Relaxed structures from a DFT study of EtI adsorbed on bare monoclinic WO3(001)

They can include metastable forms and reference structures, such as a clean host or a free molecule. Learned potentials proposed many of the starting structures, and made any amorphous part.

A slab (C2H5IO96W32), relaxed in r2SCAN+rVV10 with the first 64 atoms held:
136
Lattice="10.4162 0 0 -0.0416 10.4161 0 0 0 37" pbc="T T F"
O 4.424 1.112 5
O 9.318 1.441 5.007
O 9.612 6.32 5
O 4.089 6.649 5.007
W 4.149 1.048 6.661
W 9.277 1.123 6.662
O 8.126 4.812 6.746
O 2.88 4.854 6.699
W 4.048 6.331 6.662
W 9.336 6.256 6.661
O 2.897 10.02 6.746
O 8.067 10.062 6.699
O 2.665 2.281 6.782
O 5.561 5.127 6.781
O 7.852 7.489 6.782
O 0.332 10.335 6.781
O 7.856 2.3 7.171
O 0.109 2.528 7.24
O 5.28 2.561 7.194
O 0.368 5.108 7.168
O 2.628 7.508 7.171
O 5.297 7.737 7.24
O 0.051 7.769 7.194
O 5.555 10.316 7.168
W 1.564 3.659 7.407
W 6.673 3.763 7.408
W 6.751 8.867 7.407
W 1.444 8.971 7.408
O 9.296 0.739 8.964
O 3.805 1.02 8.976
O 4.067 5.947 8.964
O 8.992 6.228 8.976
O 1.916 3.687 9.095
O 6.723 4.072 9.104
O 7.103 8.895 9.095
O 1.494 9.28 9.104
W 4.215 0.994 10.665
W 9.344 1.102 10.664
O 0.459 2.131 10.727
O 5.624 2.179 10.667
O 8.207 2.538 10.728
O 0.05 4.708 10.725
W 9.402 6.202 10.665
W 4.115 6.31 10.664
O 5.646 7.339 10.727
O 0.395 7.387 10.667
O 2.978 7.746 10.728
O 5.237 9.916 10.725
O 3.039 2.491 11.233
O 5.211 4.751 11.222
O 2.626 5.152 11.223
O 8.226 7.699 11.233
O -0.018 9.959 11.222
O 7.813 10.36 11.223
W 1.601 3.622 11.293
W 6.707 3.693 11.293
O 7.883 5.107 11.284
W 6.788 8.83 11.293
W 1.478 8.902 11.293
O 2.654 10.315 11.284
O 4.554 1.029 12.857
O 9.432 1.367 12.868
O 9.741 6.237 12.857
O 4.203 6.575 12.868
O 6.734 3.259 12.979
O 1.199 3.595 12.988
O 1.508 8.463 12.977
O 6.383 8.802 12.986
W 9.46 0.919 14.548
W 4.144 0.996 14.549
W 9.33 6.203 14.548
O 8.248 9.924 14.539
O 2.718 2.14 14.598
O 3.059 4.727 14.565
O 8.316 4.675 14.613
W 4.229 6.137 14.559
O 7.902 7.343 14.599
O 3.089 9.886 14.617
O 0.512 10.293 14.619
O 5.733 5.088 14.652
O 7.964 2.079 15.099
O 5.292 2.495 15.124
O 0.476 5.128 15.123
O 2.735 7.301 15.109
O 0.061 7.702 15.121
O 5.669 10.341 15.119
O 0.128 2.442 15.179
W 6.821 3.511 15.178
W 1.53 3.627 15.174
O 5.317 7.659 15.181
W 1.586 8.726 15.181
W 6.72 8.839 15.171
O 9.439 0.524 16.718
O 3.816 0.951 16.736
O 9.005 6.16 16.738
O 4.191 5.802 16.774
O 1.948 3.594 16.863
O 6.908 3.853 16.882
O 7.152 8.821 16.857
O 1.641 9.092 16.881
W 9.517 0.834 18.415
W 4.176 0.971 18.423
W 9.362 6.185 18.426
W 4.295 6.062 18.488
O 0.491 2.037 18.594
O 5.666 2.045 18.605
O 0.127 4.707 18.641
O 0.418 7.285 18.606
O 5.699 7.259 18.598
O 5.316 9.903 18.633
O 8.345 2.318 18.693
O 3.089 7.545 18.681
O 5.378 4.626 18.968
O 3.099 2.351 19.057
W 1.582 3.582 19.139
O 2.785 5.006 19.076
O 8.048 4.982 19.145
O 8.28 7.563 19.057
W 6.78 8.801 19.141
O 0.135 9.892 19.056
O 7.986 10.242 19.082
W 6.919 3.477 19.157
W 1.685 8.69 19.174
O 2.821 10.194 19.151
O 6.829 3.192 20.823
O 1.28 3.494 20.803
O 1.621 8.387 20.834
O 6.482 8.739 20.805
H 4.254 3.78 21.28
I 4.557 6.376 21.695
C 4.019 4.326 22.19
H 2.945 4.358 22.336
H 5.862 3.853 23.208
C 4.789 3.845 23.391
H 4.49 2.813 23.599
H 4.572 4.442 24.276

A slab (C2H5IO96W32), relaxed in r2SCAN+rVV10 with the first 64 atoms held:
136
Lattice="10.4162 0 0 -0.0416 10.4161 0 0 0 37" pbc="T T F"
O 4.424 1.112 5
O 9.318 1.441 5.007
O 9.612 6.32 5
O 4.089 6.649 5.007
W 4.149 1.048 6.661
W 9.277 1.123 6.662
O 8.126 4.812 6.746
O 2.88 4.854 6.699
W 4.048 6.331 6.662
W 9.336 6.256 6.661
O 2.897 10.02 6.746
O 8.067 10.062 6.699
O 2.665 2.281 6.782
O 5.561 5.127 6.781
O 7.852 7.489 6.782
O 0.332 10.335 6.781
O 7.856 2.3 7.171
O 0.109 2.528 7.24
O 5.28 2.561 7.194
O 0.368 5.108 7.168
O 2.628 7.508 7.171
O 5.297 7.737 7.24
O 0.051 7.769 7.194
O 5.555 10.316 7.168
W 1.564 3.659 7.407
W 6.673 3.763 7.408
W 6.751 8.867 7.407
W 1.444 8.971 7.408
O 9.296 0.739 8.964
O 3.805 1.02 8.976
O 4.067 5.947 8.964
O 8.992 6.228 8.976
O 1.916 3.687 9.095
O 6.723 4.072 9.104
O 7.103 8.895 9.095
O 1.494 9.28 9.104
W 4.215 0.994 10.665
W 9.344 1.102 10.664
O 0.459 2.131 10.727
O 5.624 2.179 10.667
O 8.207 2.538 10.728
O 0.05 4.708 10.725
W 9.402 6.202 10.665
W 4.115 6.31 10.664
O 5.646 7.339 10.727
O 0.395 7.387 10.667
O 2.978 7.746 10.728
O 5.237 9.916 10.725
O 3.039 2.491 11.233
O 5.211 4.751 11.222
O 2.626 5.152 11.223
O 8.226 7.699 11.233
O -0.018 9.959 11.222
O 7.813 10.36 11.223
W 1.601 3.622 11.293
W 6.707 3.693 11.293
O 7.883 5.107 11.284
W 6.788 8.83 11.293
W 1.478 8.902 11.293
O 2.654 10.315 11.284
O 4.554 1.029 12.857
O 9.432 1.367 12.868
O 9.741 6.237 12.857
O 4.203 6.575 12.868
O 6.746 3.255 12.977
O 1.199 3.59 12.987
O 1.513 8.463 12.977
O 6.39 8.795 12.988
W 9.464 0.917 14.549
W 4.152 0.995 14.549
O 3.066 4.716 14.546
W 4.236 6.125 14.549
O 8.251 9.926 14.549
O 2.717 2.13 14.599
O 8.327 4.679 14.641
O 5.745 5.086 14.62
W 9.348 6.204 14.559
O 7.915 7.341 14.624
O 3.095 9.88 14.612
O 0.515 10.295 14.621
O 7.969 2.083 15.114
O 5.293 2.494 15.104
O 0.494 5.128 15.114
O 2.743 7.293 15.118
O 0.075 7.706 15.117
O 5.673 10.335 15.112
O 0.13 2.443 15.186
W 6.824 3.513 15.176
W 1.538 3.619 15.173
O 5.321 7.649 15.184
W 1.602 8.725 15.18
W 6.723 8.831 15.176
O 9.447 0.525 16.731
O 3.836 0.948 16.728
O 4.218 5.739 16.729
O 9.082 6.167 16.782
O 1.969 3.597 16.859
O 6.853 3.858 16.879
O 7.137 8.823 16.866
O 1.658 9.101 16.88
W 9.513 0.847 18.425
W 4.191 0.962 18.417
W 4.284 6.05 18.425
W 9.404 6.175 18.488
O 0.494 2.04 18.611
O 5.658 2.069 18.619
O 0.159 4.689 18.625
O 0.451 7.314 18.602
O 5.673 7.25 18.62
O 5.329 9.915 18.634
O 8.334 2.318 18.676
O 3.113 7.544 18.674
O 3.111 2.359 19.048
O 8.274 7.578 19.037
W 1.615 3.572 19.145
O 5.356 4.678 19.061
O 2.796 5.039 19.093
O 8.018 4.974 19.058
W 6.793 8.786 19.148
O 0.143 9.899 19.078
O 2.828 10.212 19.133
O 7.992 10.238 19.105
W 6.905 3.486 19.164
W 1.693 8.701 19.162
O 6.891 3.209 20.831
O 1.304 3.494 20.807
O 1.666 8.414 20.828
O 6.484 8.709 20.811
H 9.517 8.639 21.322
I 9.835 6.034 21.691
C 9.287 8.073 22.221
H 8.212 8.03 22.367
H 0.711 8.524 23.252
C 10.054 8.535 23.432
H 9.755 9.563 23.655
H 9.833 7.924 24.307

A slab (C2H5IO96W32), relaxed in r2SCAN+rVV10 with the first 64 atoms held:
136
Lattice="10.4162 0 0 -0.0416 10.4161 0 0 0 37" pbc="T T F"
O 4.424 1.112 5
O 9.318 1.441 5.007
O 9.612 6.32 5
O 4.089 6.649 5.007
W 4.149 1.048 6.661
W 9.277 1.123 6.662
O 8.126 4.812 6.746
O 2.88 4.854 6.699
W 4.048 6.331 6.662
W 9.336 6.256 6.661
O 2.897 10.02 6.746
O 8.067 10.062 6.699
O 2.665 2.281 6.782
O 5.561 5.127 6.781
O 7.852 7.489 6.782
O 0.332 10.335 6.781
O 7.856 2.3 7.171
O 0.109 2.528 7.24
O 5.28 2.561 7.194
O 0.368 5.108 7.168
O 2.628 7.508 7.171
O 5.297 7.737 7.24
O 0.051 7.769 7.194
O 5.555 10.316 7.168
W 1.564 3.659 7.407
W 6.673 3.763 7.408
W 6.751 8.867 7.407
W 1.444 8.971 7.408
O 9.296 0.739 8.964
O 3.805 1.02 8.976
O 4.067 5.947 8.964
O 8.992 6.228 8.976
O 1.916 3.687 9.095
O 6.723 4.072 9.104
O 7.103 8.895 9.095
O 1.494 9.28 9.104
W 4.215 0.994 10.665
W 9.344 1.102 10.664
O 0.459 2.131 10.727
O 5.624 2.179 10.667
O 8.207 2.538 10.728
O 0.05 4.708 10.725
W 9.402 6.202 10.665
W 4.115 6.31 10.664
O 5.646 7.339 10.727
O 0.395 7.387 10.667
O 2.978 7.746 10.728
O 5.237 9.916 10.725
O 3.039 2.491 11.233
O 5.211 4.751 11.222
O 2.626 5.152 11.223
O 8.226 7.699 11.233
O -0.018 9.959 11.222
O 7.813 10.36 11.223
W 1.601 3.622 11.293
W 6.707 3.693 11.293
O 7.883 5.107 11.284
W 6.788 8.83 11.293
W 1.478 8.902 11.293
O 2.654 10.315 11.284
O 4.554 1.029 12.857
O 9.432 1.367 12.868
O 9.741 6.237 12.857
O 4.203 6.575 12.868
O 6.742 3.254 12.977
O 1.204 3.587 12.988
O 1.517 8.464 12.977
O 6.386 8.798 12.987
W 9.465 0.917 14.549
O 3.064 4.718 14.55
W 4.236 6.126 14.549
W 9.339 6.204 14.549
O 8.254 9.925 14.548
W 4.161 0.996 14.559
O 2.728 2.133 14.626
O 8.324 4.673 14.613
O 5.745 5.087 14.621
O 7.904 7.339 14.6
O 3.098 9.888 14.641
O 0.517 10.295 14.621
O 7.972 2.085 15.118
O 5.303 2.499 15.117
O 0.485 5.128 15.111
O 2.741 7.292 15.114
O 0.065 7.703 15.104
O 5.682 10.337 15.113
O 0.134 2.442 15.183
W 6.832 3.518 15.18
W 1.536 3.623 15.176
O 5.318 7.652 15.185
W 1.596 8.721 15.176
W 6.725 8.828 15.173
O 9.449 0.532 16.73
O 4.22 5.735 16.731
O 9.024 6.158 16.729
O 3.897 0.958 16.783
O 1.946 3.617 16.867
O 6.888 3.892 16.88
O 7.154 8.806 16.86
O 1.627 9.066 16.879
W 9.512 0.841 18.427
W 4.286 6.054 18.426
W 9.375 6.177 18.418
W 4.213 0.974 18.49
O 0.488 2.041 18.628
O 5.684 2.102 18.604
O 0.14 4.707 18.641
O 5.684 7.247 18.615
O 0.433 7.274 18.62
O 5.345 9.898 18.635
O 8.345 2.337 18.674
O 3.109 7.527 18.678
O 3.089 2.375 19.029
O 8.3 7.571 19.046
W 1.598 3.583 19.147
O 5.375 4.69 19.076
O 2.806 5.03 19.102
O 8.057 5.005 19.133
W 6.796 8.784 19.148
O 0.13 9.884 19.059
O 2.792 10.182 19.061
O 7.986 10.247 19.095
W 6.922 3.492 19.164
W 1.678 8.693 19.165
O 6.901 3.203 20.83
O 1.309 3.505 20.814
O 1.663 8.417 20.832
O 6.496 8.7 20.811
H 3.882 3.354 21.379
I 4.631 0.83 21.703
C 4.191 2.876 22.306
H 5.163 3.253 22.609
H 2.204 2.489 23.056
C 3.145 2.921 23.387
H 2.96 3.969 23.642
H 3.477 2.407 24.289

A slab (C2H5IO96W32), relaxed in r2SCAN+rVV10 with the first 64 atoms held:
136
Lattice="10.4162 0 0 -0.0416 10.4161 0 0 0 37" pbc="T T F"
O 4.424 1.112 5
O 9.318 1.441 5.007
O 9.612 6.32 5
O 4.089 6.649 5.007
W 4.149 1.048 6.661
W 9.277 1.123 6.662
O 8.126 4.812 6.746
O 2.88 4.854 6.699
W 4.048 6.331 6.662
W 9.336 6.256 6.661
O 2.897 10.02 6.746
O 8.067 10.062 6.699
O 2.665 2.281 6.782
O 5.561 5.127 6.781
O 7.852 7.489 6.782
O 0.332 10.335 6.781
O 7.856 2.3 7.171
O 0.109 2.528 7.24
O 5.28 2.561 7.194
O 0.368 5.108 7.168
O 2.628 7.508 7.171
O 5.297 7.737 7.24
O 0.051 7.769 7.194
O 5.555 10.316 7.168
W 1.564 3.659 7.407
W 6.673 3.763 7.408
W 6.751 8.867 7.407
W 1.444 8.971 7.408
O 9.296 0.739 8.964
O 3.805 1.02 8.976
O 4.067 5.947 8.964
O 8.992 6.228 8.976
O 1.916 3.687 9.095
O 6.723 4.072 9.104
O 7.103 8.895 9.095
O 1.494 9.28 9.104
W 4.215 0.994 10.665
W 9.344 1.102 10.664
O 0.459 2.131 10.727
O 5.624 2.179 10.667
O 8.207 2.538 10.728
O 0.05 4.708 10.725
W 9.402 6.202 10.665
W 4.115 6.31 10.664
O 5.646 7.339 10.727
O 0.395 7.387 10.667
O 2.978 7.746 10.728
O 5.237 9.916 10.725
O 3.039 2.491 11.233
O 5.211 4.751 11.222
O 2.626 5.152 11.223
O 8.226 7.699 11.233
O -0.018 9.959 11.222
O 7.813 10.36 11.223
W 1.601 3.622 11.293
W 6.707 3.693 11.293
O 7.883 5.107 11.284
W 6.788 8.83 11.293
W 1.478 8.902 11.293
O 2.654 10.315 11.284
O 4.554 1.029 12.857
O 9.432 1.367 12.868
O 9.741 6.237 12.857
O 4.203 6.575 12.868
O 6.744 3.25 12.977
O 1.203 3.589 12.987
O 1.512 8.457 12.976
O 6.395 8.793 12.989
W 9.473 0.917 14.549
W 4.152 0.988 14.549
W 4.243 6.123 14.548
O 2.72 2.131 14.607
O 3.072 4.715 14.555
O 8.329 4.672 14.622
O 5.751 5.084 14.61
W 9.349 6.194 14.559
O 7.919 7.338 14.642
O 3.096 9.877 14.603
O 8.255 9.926 14.558
O 0.519 10.291 14.61
O 7.973 2.081 15.119
O 5.296 2.493 15.117
O 0.499 5.127 15.107
O 2.747 7.289 15.122
O 0.075 7.701 15.124
O 5.674 10.338 15.102
O 0.134 2.443 15.182
W 6.827 3.507 15.173
W 1.544 3.618 15.178
O 5.323 7.651 15.177
W 1.602 8.717 15.177
W 6.726 8.833 15.176
O 9.48 0.525 16.73
O 3.829 0.923 16.729
O 4.248 5.738 16.728
O 9.088 6.115 16.781
O 1.96 3.6 16.867
O 6.873 3.878 16.873
O 7.109 8.84 16.872
O 1.661 9.104 16.873
W 9.532 0.837 18.426
W 4.186 0.977 18.416
W 4.294 6.042 18.426
W 9.398 6.185 18.488
O 5.67 2.071 18.552
O 8.352 2.325 18.642
O 0.45 7.304 18.577
O 3.109 7.537 18.637
O 0.506 2.037 18.653
O 0.163 4.692 18.68
O 5.662 7.258 18.673
O 5.325 9.927 18.697
O 3.124 2.361 19.047
O 8.256 7.586 18.964
W 6.923 3.47 19.136
O 5.375 4.672 19.053
O 2.813 5.038 19.1
O 8.03 4.974 19.108
O 0.153 9.884 19.065
O 2.827 10.205 19.138
O 7.999 10.252 19.092
W 1.606 3.583 19.172
W 1.707 8.694 19.152
W 6.792 8.806 19.162
O 6.872 3.137 20.795
O 1.356 3.499 20.84
O 1.681 8.36 20.81
O 6.566 8.708 20.837
H 7.115 6.184 21.303
I 9.727 6.366 21.705
C 7.657 5.916 22.207
H 7.643 4.84 22.344
H 7.273 7.769 23.245
C 7.217 6.695 23.418
H 6.174 6.441 23.627
H 7.807 6.443 24.299
